Relaxed point defects in VMo5 (Cmmm)

Each is one defect in a periodic cell, named by the atoms that it adds and removes. Nearby atoms may have rearranged, and its site needn't be the most stable one. Unless it was free, the lattice is the bulk crystal's, which may come from another functional.

Cu in place of one V atom (CuMo45V8), relaxed in r2SCAN:
54
Lattice="0 -9.3689 0 8.8355 0 -4.4128 2.2089 4.6845 8.8256" pbc="T T T"
Mo 4.418 -7.819 -2.206
Mo 8.834 -7.801 -2.182
Mo 6.629 -6.234 -2.208
Mo 4.418 -4.684 -2.206
Mo 8.833 -4.684 -2.202
Mo 6.629 -3.135 -2.208
Mo 8.834 -1.567 -2.182
Mo 4.418 -1.55 -2.206
Mo 6.654 0 -2.232
Mo 2.232 -7.792 0
Mo 0 -6.263 0
Mo 4.429 -6.243 -0.001
Mo 8.834 -6.241 0.005
V 2.208 -4.684 -0.003
V 6.637 -4.684 0.01
Mo 0 -3.106 0
Mo 4.429 -3.126 -0.001
Mo 8.834 -3.128 0.005
Mo 2.232 -1.577 0
Mo 6.623 -1.562 0.001
Cu 0 0 0
V 4.429 0 -0.01
V 8.839 0 0.001
Mo 6.623 1.562 0.001
Mo 2.21 -6.234 2.206
Mo 6.631 -6.233 2.205
Mo 4.417 -4.684 2.206
Mo 8.859 -4.684 2.237
Mo 2.21 -3.135 2.206
Mo 6.631 -3.136 2.205
Mo 4.413 -1.549 2.207
Mo 8.834 -1.55 2.207
Mo 2.185 0 2.176
Mo 6.627 0 2.207
Mo 4.413 1.549 2.207
Mo 8.834 1.55 2.207
V 2.205 -4.684 4.412
V 6.615 -4.684 4.423
Mo 4.421 -3.122 4.411
Mo 8.812 -3.108 4.413
Mo 2.211 -1.556 4.408
Mo 6.615 -1.558 4.413
V 4.407 0 4.403
V 8.837 0 4.416
Mo 2.211 1.556 4.408
Mo 6.615 1.558 4.413
Mo 4.421 3.122 4.411
Mo 8.812 3.108 4.413
Mo 4.39 -4.684 6.645
Mo 2.21 -3.117 6.594
Mo 4.415 -1.549 6.621
Mo 2.212 0 6.615
Mo 4.415 1.549 6.621
Mo 2.21 3.117 6.594

Cu in place of one Mo atom (CuMo44V9), relaxed in r2SCAN:
54
Lattice="0 -9.3689 0 8.8355 0 -4.4128 2.2089 4.6845 8.8256" pbc="T T T"
Mo 4.41 -7.822 -2.197
Cu 8.835 -7.849 -2.206
Mo 6.623 -6.226 -2.205
Mo 8.835 -4.71 -2.206
Mo 6.628 -3.135 -2.204
Mo 8.835 -1.523 -2.206
Mo 6.615 -0.006 -2.204
Mo 2.175 -7.805 0.031
Mo 6.66 -7.805 -0.031
Mo 4.418 -6.246 0
Mo 8.834 -6.232 0.005
V 2.204 -4.684 0.003
V 6.632 -4.684 -0.003
Mo 0.001 -3.12 0
Mo 4.418 -3.122 0
Mo 8.835 -3.12 0
Mo 2.204 -1.558 0.002
Mo 6.632 -1.558 -0.002
V 4.418 0.002 0
V 8.832 -0.013 0.017
Mo 2.213 -6.226 2.205
Mo 6.623 -6.234 2.206
Mo 4.425 -4.682 2.206
Mo 8.836 -4.683 2.21
Mo 2.207 -3.135 2.204
Mo 6.64 -3.134 2.216
Mo 4.427 -1.555 2.206
Mo 8.835 -1.556 2.213
Mo 2.22 -0.006 2.204
Mo 6.625 0.001 2.208
Mo 4.426 1.547 2.197
Mo 8.838 1.547 2.205
Mo 4.412 -6.247 4.411
V 2.209 -4.685 4.41
V 6.636 -4.68 4.413
Mo 4.416 -3.122 4.412
Mo 8.865 -3.12 4.448
Mo 2.208 -1.557 4.412
Mo 6.632 -1.562 4.415
V 4.408 0.004 4.412
V 8.836 0 4.416
Mo 2.179 1.565 4.378
Mo 6.628 1.563 4.414
Mo 8.836 3.128 4.413
Mo 4.42 -4.684 6.618
Mo 2.207 -3.137 6.621
Mo 4.421 -1.549 6.62
Mo 2.208 0.001 6.616
Mo 6.62 0.002 6.62
Mo 4.404 1.55 6.61
Mo 2.21 3.129 6.613
Mo 6.617 3.129 6.62
Mo 2.211 -1.548 8.821
V 2.212 4.671 8.809
